Relaxed structures: Fm-3m NaCl(100) on I-42d CdSnP2(100)

9 cells of NaCl(100) on 2 of CdSnP2(100), with [01-1] along [001]; the film is strained by +0.4% and −1.8% in the plane and +0.5% along its normal. The learned potential PET-MAD placed the film on the substrate, for up to three pairs of terminations. DFT then relaxed up to 6 Å on each side of the interface, with the rest of the substrate held and the rest of the film rigid, and the same atoms of each slab alone.

The interface (32 Cd, 63 Cl, 63 Na, 64 P and 32 Sn atoms), relaxed in r2SCAN+rVV10:
254
Lattice="0 11.5636 0 -11.823 0 0 0 0 57.6" pbc="T T F"
P -7.944 8.161 7.267
P -2.032 8.161 7.267
P -9.5 9.686 7.345
P -3.588 9.686 7.345
Sn -8.384 0.091 8.727
Sn -2.473 0.091 8.727
Sn -11.76 8.886 8.735
Sn -5.849 8.886 8.735
Cd -8.512 6.327 8.946
Cd -2.601 6.327 8.946
Cd -6.423 2.183 9.14
Cd -0.512 2.183 9.14
P -10.181 1.321 10.134
P -4.269 1.321 10.134
P -7.417 4.334 10.163
P -1.505 4.334 10.163
P -10.515 7.211 10.193
P -4.603 7.211 10.193
P -7.273 10.14 10.401
P -1.362 10.14 10.401
Sn -8.922 2.884 11.662
Sn -3.011 2.884 11.662
Sn -5.928 5.75 11.699
Sn -0.017 5.75 11.699
Cd -8.908 8.645 11.674
Cd -2.996 8.645 11.674
Cd -11.722 0.061 11.771
Cd -5.81 0.061 11.771
P -10.345 4.336 13.127
P -4.434 4.336 13.127
P -7.436 1.445 13.173
P -1.524 1.445 13.173
P -7.343 7.227 13.173
P -1.431 7.227 13.173
P -10.345 10.118 13.22
P -4.434 10.118 13.22
Sn -8.867 0 14.651
Sn -2.956 0 14.651
Cd -5.912 2.891 14.651
Cd 0 2.891 14.651
Cd -8.867 5.782 14.651
Cd -2.956 5.782 14.651
Sn -5.912 8.673 14.651
Sn 0 8.673 14.651
P -10.299 1.445 16.129
P -4.387 1.445 16.129
P -10.392 7.227 16.129
P -4.48 7.227 16.129
P -7.389 10.118 16.082
P -1.478 10.118 16.082
P -7.389 4.336 16.175
P -1.478 4.336 16.175
Cd -5.912 0 17.607
Cd 0 0 17.607
Sn -8.867 2.891 17.607
Sn -2.956 2.891 17.607
Sn -5.912 5.782 17.607
Sn 0 5.782 17.607
Cd -8.867 8.673 17.607
Cd -2.956 8.673 17.607
P -10.345 4.336 19.038
P -4.434 4.336 19.038
P -7.436 1.445 19.085
P -1.524 1.445 19.085
P -7.343 7.227 19.085
P -1.431 7.227 19.085
P -10.345 10.118 19.131
P -4.434 10.118 19.131
Sn -8.867 0 20.562
Sn -2.956 0 20.562
Cd -5.912 2.891 20.562
Cd 0 2.891 20.562
Cd -8.867 5.782 20.562
Cd -2.956 5.782 20.562
Sn -5.912 8.673 20.562
Sn 0 8.673 20.562
P -10.299 1.445 22.04
P -4.387 1.445 22.04
P -10.392 7.227 22.04
P -4.48 7.227 22.04
P -7.389 10.118 21.994
P -1.478 10.118 21.994
P -7.389 4.336 22.087
P -1.478 4.336 22.087
Cd -5.912 0 23.518
Cd 0 0 23.518
Sn -8.867 2.891 23.518
Sn -2.956 2.891 23.518
Sn -5.912 5.782 23.518
Sn 0 5.782 23.518
Cd -8.867 8.673 23.518
Cd -2.956 8.673 23.518
P -10.345 4.336 24.95
P -4.434 4.336 24.95
P -7.436 1.445 24.996
P -1.524 1.445 24.996
P -7.343 7.227 24.996
P -1.431 7.227 24.996
P -10.345 10.118 25.043
P -4.434 10.118 25.043
Cd -9.021 5.907 26.387
Cd -3.124 5.929 26.418
Cd -11.796 2.88 26.488
Cd -5.867 2.863 26.48
Sn -11.793 8.679 26.517
Sn -5.842 8.667 26.532
Sn -8.834 11.5 26.457
Sn -2.919 11.491 26.472
P -7.463 4.446 27.685
P -1.62 4.407 27.7
P -10.174 1.422 27.908
P -4.293 1.388 27.927
P -7.38 10.093 28.027
P -1.487 10.065 28.049
P -10.521 7.136 28.052
P -4.504 7.22 28.137
Cd -0.332 0.486 29.132
Cd -8.387 7.966 29.129
Cd -6.294 0.535 29.187
Sn -3.019 3.076 29.297
Sn -8.929 3.151 29.257
Sn -6.347 5.914 29.398
Sn -0.523 5.893 29.403
Cd -2.472 8.096 29.542
P -11.149 3.885 30.643
P -0.918 2.356 30.727
P -5.216 3.881 30.685
P -6.892 2.423 30.761
Cl -2.538 8.804 32.163
Cl -10.286 8.881 33.344
Na -4.377 6.866 33.406
Na -0.332 6.859 33.387
Cl -6.306 8.841 33.425
Na -0.357 10.89 33.408
Cl -10.177 1.142 33.481
Na -8.2 3.054 33.529
Na -4.364 3.092 33.532
Na -0.349 3.087 33.526
Cl -2.347 5.05 33.461
Na -4.348 10.738 33.501
Cl -2.43 1.042 33.618
Na -8.277 6.954 33.635
Na -8.246 10.801 33.599
Cl -10.159 5.06 33.724
Cl -6.357 5.063 33.696
Cl -6.234 1.05 33.768
Na -10.225 1.154 36.28
Na -2.366 1.152 36.327
Cl -0.384 3.068 36.344
Na -2.344 4.998 36.262
Cl -4.277 6.972 36.263
Cl -0.412 6.971 36.261
Na -10.242 8.856 36.267
Na -6.29 8.856 36.285
Cl -4.281 10.714 36.338
Cl -0.4 10.751 36.253
Na -6.271 1.141 36.403
Cl -8.257 3.06 36.388
Cl -4.307 3.096 36.372
Na -10.219 5.001 36.379
Na -6.297 5.01 36.369
Cl -8.264 6.975 36.398
Cl -8.28 10.758 36.362
Na -2.337 8.852 36.474
Cl -10.229 1.148 39.137
Cl -6.288 1.148 39.137
Cl -2.347 1.148 39.137
Na -8.258 3.075 39.137
Na -4.317 3.075 39.137
Na -0.376 3.075 39.137
Cl -10.229 5.003 39.137
Cl -6.288 5.003 39.137
Cl -2.347 5.003 39.137
Na -8.258 6.93 39.137
Na -4.317 6.93 39.137
Na -0.376 6.93 39.137
Cl -10.229 8.857 39.137
Cl -6.288 8.857 39.137
Cl -2.347 8.857 39.137
Na -8.258 10.784 39.137
Na -4.317 10.784 39.137
Na -0.376 10.784 39.137
Na -10.229 1.148 41.927
Na -6.288 1.148 41.927
Na -2.347 1.148 41.927
Cl -8.258 3.075 41.927
Cl -4.317 3.075 41.927
Cl -0.376 3.075 41.927
Na -10.229 5.003 41.927
Na -6.288 5.003 41.927
Na -2.347 5.003 41.927
Cl -8.258 6.93 41.927
Cl -4.317 6.93 41.927
Cl -0.376 6.93 41.927
Na -10.229 8.857 41.927
Na -6.288 8.857 41.927
Na -2.347 8.857 41.927
Cl -8.258 10.784 41.927
Cl -4.317 10.784 41.927
Cl -0.376 10.784 41.927
Cl -10.229 1.148 44.717
Cl -6.288 1.148 44.717
Cl -2.347 1.148 44.717
Na -8.258 3.075 44.717
Na -4.317 3.075 44.717
Na -0.376 3.075 44.717
Cl -10.229 5.003 44.717
Cl -6.288 5.003 44.717
Cl -2.347 5.003 44.717
Na -8.258 6.93 44.717
Na -4.317 6.93 44.717
Na -0.376 6.93 44.717
Cl -10.229 8.857 44.717
Cl -6.288 8.857 44.717
Cl -2.347 8.857 44.717
Na -8.258 10.784 44.717
Na -4.317 10.784 44.717
Na -0.376 10.784 44.717
Na -10.218 1.153 47.524
Na -6.277 1.153 47.524
Na -2.336 1.153 47.524
Cl -8.255 3.075 47.493
Cl -4.314 3.075 47.493
Cl -0.373 3.075 47.493
Na -10.218 5.008 47.524
Na -6.277 5.008 47.524
Na -2.336 5.008 47.524
Cl -8.255 6.93 47.493
Cl -4.314 6.93 47.493
Cl -0.373 6.93 47.493
Na -10.218 8.862 47.524
Na -6.277 8.862 47.524
Na -2.336 8.862 47.524
Cl -8.255 10.784 47.493
Cl -4.314 10.784 47.493
Cl -0.373 10.784 47.493
Na -8.255 3.075 50.24
Na -4.314 3.075 50.24
Na -0.373 3.075 50.24
Na -8.255 6.929 50.24
Na -4.314 6.929 50.24
Na -0.373 6.929 50.24
Na -8.255 10.784 50.24
Na -4.314 10.784 50.24
Na -0.373 10.784 50.24
Cl -10.226 1.146 50.348
Cl -6.285 1.146 50.348
Cl -2.344 1.146 50.348
Cl -10.226 5.001 50.348
Cl -6.285 5.001 50.348
Cl -2.344 5.001 50.348
Cl -10.226 8.855 50.348
Cl -6.285 8.855 50.348
Cl -2.344 8.855 50.348

The strained slab of Fm-3m NaCl(100) alone (63 Cl and 63 Na atoms), relaxed in r2SCAN+rVV10:
126
Lattice="0 11.5636 0 -11.823 0 0 0 0 30.24" pbc="T T F"
Cl -6.282 1.149 6.711
Cl -2.341 1.148 6.702
Cl -10.222 1.15 6.703
Cl -10.223 5.003 6.705
Cl -6.281 5.004 6.703
Cl -2.341 5.005 6.702
Cl -10.221 8.857 6.703
Cl -6.282 8.859 6.701
Cl -2.337 8.865 6.715
Na -8.252 3.081 6.815
Na -4.31 3.08 6.814
Na -0.373 3.076 6.809
Na -8.248 6.932 6.811
Na -4.31 6.937 6.815
Na -0.371 6.934 6.815
Na -8.254 10.788 6.812
Na -4.311 10.786 6.814
Na -0.366 10.789 6.816
Na -10.22 1.148 9.516
Na -2.34 1.149 9.513
Na -6.282 1.15 9.51
Na -10.223 5.003 9.514
Na -6.283 5.001 9.516
Na -2.339 5.006 9.516
Na -10.226 8.858 9.518
Na -6.285 8.861 9.515
Na -2.345 8.858 9.52
Cl -8.252 3.076 9.554
Cl -4.311 3.078 9.552
Cl -0.37 3.076 9.551
Cl -8.252 6.93 9.552
Cl -4.313 6.93 9.554
Cl -0.371 6.93 9.555
Cl -8.253 10.785 9.553
Cl -4.312 10.787 9.553
Cl -0.37 10.787 9.554
Cl -10.222 1.153 12.328
Cl -6.281 1.153 12.328
Cl -2.34 1.153 12.328
Na -8.252 3.08 12.328
Na -4.311 3.08 12.328
Na -0.37 3.08 12.328
Cl -10.222 5.008 12.328
Cl -6.281 5.008 12.328
Cl -2.34 5.008 12.328
Na -8.252 6.935 12.328
Na -4.311 6.935 12.328
Na -0.37 6.935 12.328
Cl -10.222 8.862 12.328
Cl -6.281 8.862 12.328
Cl -2.34 8.862 12.328
Na -8.252 10.79 12.328
Na -4.311 10.79 12.328
Na -0.37 10.79 12.328
Na -10.222 1.153 15.118
Na -6.281 1.153 15.118
Na -2.34 1.153 15.118
Cl -8.252 3.08 15.118
Cl -4.311 3.08 15.118
Cl -0.37 3.08 15.118
Na -10.222 5.008 15.118
Na -6.281 5.008 15.118
Na -2.34 5.008 15.118
Cl -8.252 6.935 15.118
Cl -4.311 6.935 15.118
Cl -0.37 6.935 15.118
Na -10.222 8.862 15.118
Na -6.281 8.862 15.118
Na -2.34 8.862 15.118
Cl -8.252 10.79 15.118
Cl -4.311 10.79 15.118
Cl -0.37 10.79 15.118
Cl -10.222 1.153 17.908
Cl -6.281 1.153 17.908
Cl -2.34 1.153 17.908
Na -8.252 3.08 17.908
Na -4.311 3.08 17.908
Na -0.37 3.08 17.908
Cl -10.222 5.008 17.908
Cl -6.281 5.008 17.908
Cl -2.34 5.008 17.908
Na -8.252 6.935 17.908
Na -4.311 6.935 17.908
Na -0.37 6.935 17.908
Cl -10.222 8.862 17.908
Cl -6.281 8.862 17.908
Cl -2.34 8.862 17.908
Na -8.252 10.79 17.908
Na -4.311 10.79 17.908
Na -0.37 10.79 17.908
Na -10.212 1.159 20.715
Na -6.271 1.159 20.715
Na -2.33 1.159 20.715
Cl -8.249 3.081 20.684
Cl -4.308 3.081 20.684
Cl -0.367 3.081 20.684
Na -10.212 5.013 20.715
Na -6.271 5.013 20.715
Na -2.33 5.013 20.715
Cl -8.249 6.935 20.684
Cl -4.308 6.935 20.684
Cl -0.367 6.935 20.684
Na -10.212 8.868 20.715
Na -6.271 8.868 20.715
Na -2.33 8.868 20.715
Cl -8.249 10.79 20.684
Cl -4.308 10.79 20.684
Cl -0.367 10.79 20.684
Na -8.249 3.08 23.43
Na -4.308 3.08 23.43
Na -0.367 3.08 23.43
Na -8.249 6.935 23.43
Na -4.308 6.935 23.43
Na -0.367 6.935 23.43
Na -8.249 10.789 23.43
Na -4.308 10.789 23.43
Na -0.367 10.789 23.43
Cl -10.219 1.151 23.539
Cl -6.278 1.151 23.539
Cl -2.337 1.151 23.539
Cl -10.219 5.006 23.539
Cl -6.278 5.006 23.539
Cl -2.337 5.006 23.539
Cl -10.219 8.86 23.539
Cl -6.278 8.86 23.539
Cl -2.337 8.86 23.539
